Relaxed structures from a DFT study of these cases:
- O in place of one Nb atom 0.7 Å below the Si-terminated NbSi2(10-12) surface
- O in place of one Nb atom 1.2 Å below the Si-terminated NbSi2(10-12) surface
- O in place of one Nb atom 3.3 Å below the Si-terminated NbSi2(10-12) surface
- O in place of one Nb atom 4.1 Å below the Si-terminated NbSi2(10-12) surface

They can include metastable forms, forms that only their symmetry keeps from distorting, and reference structures, such as a clean host or a free molecule. Many lattices were held, and may come from another functional. Learned potentials proposed many of the starting structures, and made any amorphous part.

A slab (23 Nb, 1 O and 52 Si atoms), relaxed in rev-vdW-DF2 with the first 24 atoms held:
76
Lattice="9.6135 0 0 0 10.6258 0 0 0 23.9" pbc="T T F"
Si 1.15 6.619 5.537
Si 5.957 6.619 5.537
Si 3.553 10.208 5.5
Si 8.36 10.208 5.5
Si 2.403 2.51 5.987
Si 7.21 2.51 5.987
Si 3.657 5.579 6.362
Si 8.464 5.579 6.362
Nb 1.202 9.098 6.381
Nb 6.008 9.098 6.381
Nb 0 1.47 6.812
Nb 4.807 1.47 6.812
Nb 1.202 4.468 7.243
Nb 6.008 4.468 7.243
Si 3.657 7.987 7.262
Si 8.464 7.987 7.262
Si 2.403 0.43 7.637
Si 7.21 0.43 7.637
Si 3.553 3.358 8.124
Si 8.36 3.358 8.124
Si 1.15 6.947 8.087
Si 5.957 6.947 8.087
Si 0 9.874 8.573
Si 4.807 9.874 8.573
Si 1.256 2.302 8.922
Si 6.058 2.307 8.931
Nb 3.602 5.836 8.986
Nb 8.399 5.839 8.976
Nb 2.392 8.83 9.411
Nb 7.203 8.817 9.414
Nb 3.603 1.194 9.826
Nb 8.41 1.198 9.824
Si 1.251 4.708 9.829
Si 6.058 4.719 9.823
Si 9.612 7.801 10.233
Si 4.811 7.81 10.259
Si 1.134 0.093 10.702
Si 5.951 0.083 10.7
Si 3.538 3.696 10.693
Si 8.369 3.689 10.659
Si 2.356 6.624 11.136
Si 7.186 6.649 11.165
Nb 1.209 2.584 11.532
Nb 6.003 2.595 11.552
Si 3.637 9.692 11.566
Si 8.455 9.687 11.551
Nb 4.813 5.595 11.942
Nb 9.609 5.587 11.96
Si 3.668 1.504 12.433
Si 8.491 1.468 12.422
Nb 1.187 8.572 12.445
Nb 5.948 8.579 12.545
Si 7.239 4.516 12.775
Si 2.451 4.511 12.936
Si 5.972 0.501 13.2
Si 1.18 0.446 13.252
Si 3.454 7.432 13.29
Si 8.293 7.446 13.329
Si 0.032 3.32 13.777
Si 4.738 3.531 13.765
Si 1.222 6.436 14.13
Nb 3.573 9.981 14.12
Nb 8.399 9.952 14.108
Si 6.092 6.36 14.171
Nb 7.241 2.35 14.499
Nb 2.411 2.35 14.58
Nb 8.448 5.286 14.952
Si 1.218 9.263 15.148
Si 6.064 9.709 15.222
Si 0.09 1.2 15.319
Si 4.897 1.334 15.312
Si 4.655 7.834 15.361
Si 6.085 4.361 15.623
Si 1.147 4.496 15.688
Si 9.03 7.766 15.651
O 2.387 3.596 16.251

A slab (23 Nb, 1 O and 52 Si atoms), relaxed in rev-vdW-DF2 with the first 24 atoms held:
76
Lattice="9.6135 0 0 0 10.6258 0 0 0 23.9" pbc="T T F"
Si 1.15 6.619 5.537
Si 5.957 6.619 5.537
Si 3.553 10.208 5.5
Si 8.36 10.208 5.5
Si 2.403 2.51 5.987
Si 7.21 2.51 5.987
Si 3.657 5.579 6.362
Si 8.464 5.579 6.362
Nb 1.202 9.098 6.381
Nb 6.008 9.098 6.381
Nb 0 1.47 6.812
Nb 4.807 1.47 6.812
Nb 1.202 4.468 7.243
Nb 6.008 4.468 7.243
Si 3.657 7.987 7.262
Si 8.464 7.987 7.262
Si 2.403 0.43 7.637
Si 7.21 0.43 7.637
Si 3.553 3.358 8.124
Si 8.36 3.358 8.124
Si 1.15 6.947 8.087
Si 5.957 6.947 8.087
Si 0 9.874 8.573
Si 4.807 9.874 8.573
Si 1.259 2.305 8.917
Si 6.062 2.303 8.926
Nb 3.595 5.842 8.994
Nb 8.4 5.84 8.969
Nb 2.391 8.825 9.418
Nb 7.199 8.821 9.408
Nb 3.61 1.184 9.824
Nb 8.418 1.204 9.833
Si 1.243 4.712 9.838
Si 6.059 4.717 9.806
Si 9.607 7.802 10.226
Si 4.804 7.811 10.265
Si 1.138 0.099 10.703
Si 5.948 0.075 10.708
Si 3.533 3.682 10.676
Si 8.359 3.7 10.654
Si 2.367 6.591 11.199
Si 7.181 6.653 11.155
Nb 1.225 2.583 11.513
Nb 5.993 2.587 11.534
Si 8.443 9.684 11.547
Si 3.631 9.69 11.573
Nb 4.83 5.579 11.9
Nb 9.593 5.605 11.974
Si 3.662 1.502 12.433
Si 8.475 1.481 12.436
Nb 1.179 8.593 12.426
Nb 5.947 8.584 12.543
Si 7.204 4.521 12.758
Si 2.542 4.563 13.043
Si 5.973 0.522 13.194
Si 1.162 0.445 13.273
Si 8.219 7.456 13.316
Si 3.438 7.329 13.362
Si 0.018 3.444 13.587
Si 4.706 3.535 13.748
Nb 3.541 9.92 14.125
Nb 8.398 9.933 14.107
Si 6.044 6.304 14.185
Si 0.908 6.608 14.232
O 2.561 6.031 14.369
Nb 2.42 2.274 14.541
Nb 7.247 2.379 14.521
Nb 8.351 5.256 14.939
Si 1.177 9.052 15.086
Si 0.005 1.147 15.349
Si 4.855 1.403 15.318
Si 6.064 9.838 15.252
Si 4.775 7.911 15.357
Si 5.909 4.292 15.691
Si 8.758 7.729 15.719
Si 0.414 3.426 15.907

A slab (23 Nb, 1 O and 52 Si atoms), relaxed in rev-vdW-DF2 with the first 24 atoms held:
76
Lattice="9.6135 0 0 0 10.6258 0 0 0 23.9" pbc="T T F"
Si 1.15 6.619 5.537
Si 5.957 6.619 5.537
Si 3.553 10.208 5.5
Si 8.36 10.208 5.5
Si 2.403 2.51 5.987
Si 7.21 2.51 5.987
Si 3.657 5.579 6.362
Si 8.464 5.579 6.362
Nb 1.202 9.098 6.381
Nb 6.008 9.098 6.381
Nb 0 1.47 6.812
Nb 4.807 1.47 6.812
Nb 1.202 4.468 7.243
Nb 6.008 4.468 7.243
Si 3.657 7.987 7.262
Si 8.464 7.987 7.262
Si 2.403 0.43 7.637
Si 7.21 0.43 7.637
Si 3.553 3.358 8.124
Si 8.36 3.358 8.124
Si 1.15 6.947 8.087
Si 5.957 6.947 8.087
Si 0 9.874 8.573
Si 4.807 9.874 8.573
Si 1.255 2.301 8.922
Si 6.059 2.306 8.93
Nb 3.6 5.841 8.987
Nb 8.402 5.841 8.974
Nb 2.394 8.831 9.412
Nb 7.204 8.818 9.41
Nb 3.602 1.192 9.824
Nb 8.414 1.198 9.826
Si 1.259 4.709 9.826
Si 6.06 4.726 9.82
Si 0.006 7.808 10.249
Si 4.808 7.816 10.265
Si 8.358 3.688 10.648
Si 1.133 0.079 10.716
Si 5.947 0.077 10.703
Si 3.54 3.705 10.681
Si 2.346 6.641 11.15
Si 7.179 6.655 11.152
Nb 1.229 2.584 11.531
Si 8.441 9.683 11.546
Nb 6.004 2.593 11.551
Si 3.621 9.681 11.587
Nb 4.811 5.602 11.935
Nb 9.595 5.587 11.927
Si 3.671 1.505 12.417
Si 8.489 1.473 12.419
Nb 1.157 8.573 12.539
Nb 5.941 8.567 12.561
Si 7.226 4.526 12.767
Si 2.499 4.517 12.947
Si 5.958 0.495 13.19
Si 1.162 0.497 13.273
Si 8.281 7.434 13.332
Si 3.396 7.383 13.363
Si 9.611 3.399 13.645
Si 4.73 3.56 13.781
Si 1.204 6.307 14.109
Nb 3.564 9.999 14.133
Nb 8.379 9.966 14.078
Si 6.105 6.322 14.184
Nb 7.206 2.368 14.453
Nb 2.424 2.358 14.581
Nb 8.463 5.246 14.944
Si 6.067 9.75 15.233
Si 4.894 1.384 15.299
Si 4.691 7.853 15.34
Si 1.222 9.548 15.301
Si 9.567 1.19 15.414
Si 9.269 7.758 15.55
Si 6.038 4.33 15.688
Si 0.47 3.479 16.103
O 2.132 3.352 16.299

A slab (23 Nb, 1 O and 52 Si atoms), relaxed in rev-vdW-DF2 with the first 24 atoms held:
76
Lattice="9.6135 0 0 0 10.6258 0 0 0 23.9" pbc="T T F"
Si 1.15 6.619 5.537
Si 5.957 6.619 5.537
Si 3.553 10.208 5.5
Si 8.36 10.208 5.5
Si 2.403 2.51 5.987
Si 7.21 2.51 5.987
Si 3.657 5.579 6.362
Si 8.464 5.579 6.362
Nb 1.202 9.098 6.381
Nb 6.008 9.098 6.381
Nb 0 1.47 6.812
Nb 4.807 1.47 6.812
Nb 1.202 4.468 7.243
Nb 6.008 4.468 7.243
Si 3.657 7.987 7.262
Si 8.464 7.987 7.262
Si 2.403 0.43 7.637
Si 7.21 0.43 7.637
Si 3.553 3.358 8.124
Si 8.36 3.358 8.124
Si 1.15 6.947 8.087
Si 5.957 6.947 8.087
Si 0 9.874 8.573
Si 4.807 9.874 8.573
Si 1.255 2.3 8.919
Si 6.054 2.306 8.933
Nb 3.592 5.837 8.975
Nb 8.396 5.833 8.97
Nb 2.395 8.821 9.415
Nb 7.2 8.825 9.415
Nb 8.411 1.202 9.83
Si 1.248 4.713 9.824
Si 6.041 4.725 9.821
Nb 3.605 1.197 9.855
Si 4.796 7.793 10.234
Si 9.605 7.799 10.212
Si 1.139 0.085 10.716
Si 5.933 0.088 10.7
Si 3.54 3.676 10.711
Si 8.337 3.705 10.67
Si 7.181 6.627 11.139
Si 2.396 6.608 11.177
Nb 1.195 2.572 11.502
Nb 5.991 2.591 11.56
Si 3.663 9.698 11.576
Si 8.478 9.684 11.582
Nb 9.61 5.617 11.946
Nb 4.8 5.585 11.984
Si 8.446 1.468 12.394
Nb 1.19 8.568 12.39
Nb 6.004 8.57 12.43
Si 3.523 1.522 12.569
Si 2.376 4.555 12.822
Si 7.191 4.579 12.794
Si 5.985 0.426 13.205
Si 1.326 0.419 13.308
Si 3.544 7.455 13.324
Si 8.351 7.488 13.26
Si 9.542 3.451 13.579
Si 4.805 3.336 13.785
Si 1.21 6.491 14.244
Nb 3.65 9.91 14.164
Nb 8.402 9.961 14.187
Si 6.047 6.442 14.295
Nb 7.256 2.364 14.455
Nb 3.645 5.313 14.943
Nb 8.456 5.307 14.912
Si 1.246 9.039 14.972
Si 6.063 8.976 15.079
Si 0.02 1.45 15.173
Si 1.556 3.852 15.431
Si 5.453 0.787 15.496
Si 6.024 4.392 15.718
Si 4.124 7.689 15.736
Si 8.651 7.74 15.666
O 1.206 2.286 16.05

A slab (23 Nb, 1 O and 52 Si atoms), relaxed in rev-vdW-DF2 with the first 24 atoms held:
76
Lattice="9.6135 0 0 0 10.6258 0 0 0 23.9" pbc="T T F"
Si 1.15 6.619 5.537
Si 5.957 6.619 5.537
Si 3.553 10.208 5.5
Si 8.36 10.208 5.5
Si 2.403 2.51 5.987
Si 7.21 2.51 5.987
Si 3.657 5.579 6.362
Si 8.464 5.579 6.362
Nb 1.202 9.098 6.381
Nb 6.008 9.098 6.381
Nb 0 1.47 6.812
Nb 4.807 1.47 6.812
Nb 1.202 4.468 7.243
Nb 6.008 4.468 7.243
Si 3.657 7.987 7.262
Si 8.464 7.987 7.262
Si 2.403 0.43 7.637
Si 7.21 0.43 7.637
Si 3.553 3.358 8.124
Si 8.36 3.358 8.124
Si 1.15 6.947 8.087
Si 5.957 6.947 8.087
Si 0 9.874 8.573
Si 4.807 9.874 8.573
Si 1.256 2.303 8.921
Si 6.059 2.305 8.929
Nb 3.595 5.837 8.975
Nb 8.402 5.834 8.976
Nb 2.393 8.821 9.414
Nb 7.198 8.828 9.411
Nb 8.414 1.205 9.837
Si 1.248 4.719 9.82
Si 6.053 4.724 9.819
Nb 3.599 1.197 9.851
Si 4.792 7.796 10.227
Si 9.607 7.802 10.223
Si 1.14 0.089 10.723
Si 5.927 0.093 10.694
Si 3.537 3.68 10.707
Si 8.351 3.695 10.678
Si 7.183 6.63 11.141
Si 2.389 6.611 11.17
Nb 1.189 2.585 11.503
Nb 5.98 2.592 11.556
Si 3.662 9.701 11.575
Si 8.479 9.693 11.568
Nb 0.005 5.606 11.945
Nb 4.816 5.597 11.951
Si 8.448 1.487 12.425
Nb 1.183 8.574 12.416
Nb 6.002 8.574 12.41
Si 3.522 1.528 12.561
Si 7.208 4.545 12.787
Si 2.394 4.554 12.819
Si 5.964 0.439 13.2
Si 1.354 0.462 13.313
Si 3.549 7.451 13.316
Si 8.34 7.459 13.253
Si 0.048 3.348 13.742
Si 4.818 3.364 13.76
Nb 8.323 9.93 14.144
Si 1.209 6.447 14.19
Nb 3.637 9.907 14.17
Si 5.991 6.421 14.263
Nb 7.243 2.355 14.503
Nb 8.429 5.305 14.934
Nb 3.603 5.262 15.01
Si 1.196 9.016 15.028
Si 0.043 1.273 15.136
Si 6.038 8.931 15.062
Si 5.459 0.745 15.505
Si 6.028 4.402 15.72
Si 4.06 7.677 15.735
Si 8.665 7.773 15.657
Si 0.961 4.593 15.936
O 2.473 4.317 16.459

A slab (23 Nb, 1 O and 52 Si atoms), relaxed in rev-vdW-DF2 with the first 24 atoms held:
76
Lattice="9.6135 0 0 0 10.6258 0 0 0 23.9" pbc="T T F"
Si 1.15 6.619 5.537
Si 5.957 6.619 5.537
Si 3.553 10.208 5.5
Si 8.36 10.208 5.5
Si 2.403 2.51 5.987
Si 7.21 2.51 5.987
Si 3.657 5.579 6.362
Si 8.464 5.579 6.362
Nb 1.202 9.098 6.381
Nb 6.008 9.098 6.381
Nb 0 1.47 6.812
Nb 4.807 1.47 6.812
Nb 1.202 4.468 7.243
Nb 6.008 4.468 7.243
Si 3.657 7.987 7.262
Si 8.464 7.987 7.262
Si 2.403 0.43 7.637
Si 7.21 0.43 7.637
Si 3.553 3.358 8.124
Si 8.36 3.358 8.124
Si 1.15 6.947 8.087
Si 5.957 6.947 8.087
Si 0 9.874 8.573
Si 4.807 9.874 8.573
Si 1.248 2.284 8.937
Si 6.055 2.305 8.931
Nb 3.592 5.833 8.96
Nb 8.402 5.834 8.967
Nb 2.4 8.829 9.395
Nb 7.212 8.822 9.44
Nb 3.606 1.208 9.836
Nb 8.411 1.189 9.843
Si 1.254 4.697 9.814
Si 6.028 4.727 9.828
Si 4.777 7.82 10.221
Si 0.077 7.774 10.389
Si 1.132 0.045 10.743
Si 5.939 0.1 10.733
Si 3.552 3.71 10.671
Si 8.332 3.681 10.665
Si 2.29 6.693 11.045
Si 7.173 6.619 11.133
Nb 5.998 2.599 11.542
Nb 1.203 2.566 11.555
Si 3.631 9.702 11.594
Si 8.515 9.673 11.601
Nb 9.557 5.519 11.922
Nb 4.74 5.658 11.983
Si 3.666 1.493 12.433
Si 8.448 1.488 12.435
Nb 5.986 8.597 12.404
Si 2.395 4.564 12.771
Si 7.165 4.571 12.789
Si 1.204 0.37 13.322
Si 5.994 0.427 13.321
Si 3.465 7.512 13.316
Si 8.234 7.462 13.259
O 1.581 7.706 13.542
Si 0.001 3.336 13.778
Si 4.816 3.346 13.788
Nb 3.638 10.008 14.195
Nb 8.332 9.972 14.179
Si 1.182 6.13 14.253
Si 5.976 6.516 14.285
Nb 2.412 2.373 14.513
Nb 7.223 2.374 14.511
Si 1.233 9.033 14.707
Nb 3.615 5.282 14.938
Nb 8.446 5.347 14.91
Si 6.002 8.978 15.061
Si 4.895 1.338 15.318
Si 0.062 1.357 15.288
Si 8.774 7.827 15.609
Si 6.018 4.439 15.667
Si 3.892 7.76 15.685
Si 1.123 4.251 15.819

A slab (23 Nb, 1 O and 52 Si atoms), relaxed in rev-vdW-DF2 with the first 24 atoms held:
76
Lattice="9.6135 0 0 0 10.6258 0 0 0 23.9" pbc="T T F"
Si 1.15 6.619 5.537
Si 5.957 6.619 5.537
Si 3.553 10.208 5.5
Si 8.36 10.208 5.5
Si 2.403 2.51 5.987
Si 7.21 2.51 5.987
Si 3.657 5.579 6.362
Si 8.464 5.579 6.362
Nb 1.202 9.098 6.381
Nb 6.008 9.098 6.381
Nb 0 1.47 6.812
Nb 4.807 1.47 6.812
Nb 1.202 4.468 7.243
Nb 6.008 4.468 7.243
Si 3.657 7.987 7.262
Si 8.464 7.987 7.262
Si 2.403 0.43 7.637
Si 7.21 0.43 7.637
Si 3.553 3.358 8.124
Si 8.36 3.358 8.124
Si 1.15 6.947 8.087
Si 5.957 6.947 8.087
Si 0 9.874 8.573
Si 4.807 9.874 8.573
Si 1.252 2.296 8.94
Si 6.057 2.31 8.924
Nb 3.586 5.836 8.988
Nb 8.412 5.842 8.969
Nb 2.408 8.824 9.382
Nb 7.199 8.814 9.405
Nb 3.614 1.203 9.827
Nb 8.408 1.206 9.829
Si 1.265 4.718 9.836
Si 6.05 4.721 9.826
Si 4.776 7.81 10.233
Si 0.073 7.807 10.403
Si 1.134 0.044 10.7
Si 5.94 0.088 10.716
Si 3.554 3.695 10.678
Si 8.361 3.689 10.671
Si 7.188 6.612 11.129
Si 2.289 6.756 11.163
Nb 6.022 2.582 11.538
Si 8.427 9.708 11.512
Nb 1.22 2.538 11.565
Si 3.628 9.695 11.585
Nb 4.773 5.617 11.972
Nb 9.593 5.551 11.962
Si 3.724 1.464 12.43
Si 8.492 1.467 12.426
Nb 6.013 8.572 12.417
Si 2.41 4.506 12.793
Si 7.182 4.546 12.787
Si 1.347 0.328 13.229
Si 6.011 0.419 13.28
Si 8.211 7.352 13.316
Si 3.532 7.485 13.332
O 0.675 9.348 13.468
Si 0.019 3.334 13.786
Si 4.803 3.311 13.811
Nb 8.344 9.916 14.141
Si 1.168 6.27 14.241
Nb 3.714 9.938 14.182
Si 5.998 6.457 14.27
Nb 2.413 2.285 14.496
Nb 7.226 2.352 14.49
Si 1.55 8.594 14.785
Nb 3.616 5.287 14.931
Nb 8.406 5.255 14.953
Si 6.069 8.97 15.112
Si 0.024 1.317 15.188
Si 4.97 1.278 15.335
Si 1.189 4.311 15.732
Si 5.99 4.389 15.687
Si 8.889 7.703 15.654
Si 4.215 7.67 15.763

A slab (23 Nb, 1 O and 52 Si atoms), relaxed in rev-vdW-DF2 with the first 24 atoms held:
76
Lattice="9.6135 0 0 0 10.6258 0 0 0 23.9" pbc="T T F"
Si 1.15 6.619 5.537
Si 5.957 6.619 5.537
Si 3.553 10.208 5.5
Si 8.36 10.208 5.5
Si 2.403 2.51 5.987
Si 7.21 2.51 5.987
Si 3.657 5.579 6.362
Si 8.464 5.579 6.362
Nb 1.202 9.098 6.381
Nb 6.008 9.098 6.381
Nb 0 1.47 6.812
Nb 4.807 1.47 6.812
Nb 1.202 4.468 7.243
Nb 6.008 4.468 7.243
Si 3.657 7.987 7.262
Si 8.464 7.987 7.262
Si 2.403 0.43 7.637
Si 7.21 0.43 7.637
Si 3.553 3.358 8.124
Si 8.36 3.358 8.124
Si 1.15 6.947 8.087
Si 5.957 6.947 8.087
Si 0 9.874 8.573
Si 4.807 9.874 8.573
Si 6.06 2.302 8.931
Nb 3.591 5.823 8.983
Nb 8.4 5.84 8.973
Si 1.222 2.264 9.065
Nb 2.384 8.829 9.417
Nb 7.193 8.82 9.407
Nb 3.625 1.172 9.826
Nb 8.412 1.207 9.841
Si 1.246 4.707 9.812
Si 6.046 4.711 9.825
Si 0.003 7.814 10.205
Si 4.786 7.8 10.222
Si 3.497 3.649 10.649
Si 8.287 3.717 10.627
Si 5.953 0.091 10.727
Si 1.189 0.259 10.738
Si 2.383 6.592 11.166
Si 7.175 6.612 11.154
Nb 5.976 2.597 11.55
Si 8.467 9.669 11.544
Si 3.655 9.696 11.553
Nb 4.788 5.554 11.983
Nb 9.58 5.658 11.962
Si 8.378 1.414 12.392
Nb 1.189 8.59 12.399
Nb 5.987 8.555 12.412
Si 3.65 1.488 12.489
O 0.82 3.732 12.548
Si 2.509 4.12 12.841
Si 7.242 4.534 12.808
Si 6.002 0.396 13.309
Si 3.519 7.436 13.272
Si 8.32 7.469 13.279
Si 1.27 0.387 13.398
Si 4.881 3.295 13.856
Si 0.067 3.304 14.069
Nb 3.634 9.898 14.138
Nb 8.407 9.924 14.122
Si 1.192 6.523 14.321
Si 6.002 6.481 14.281
Nb 7.306 2.354 14.479
Nb 2.545 2.243 14.771
Nb 3.614 5.292 14.895
Nb 8.427 5.338 14.975
Si 1.268 8.969 15.039
Si 6.054 8.974 15.054
Si 0.11 1.25 15.342
Si 4.968 1.284 15.346
Si 6.024 4.42 15.687
Si 4.047 7.709 15.659
Si 8.744 7.781 15.67
Si 1.249 4.486 15.755
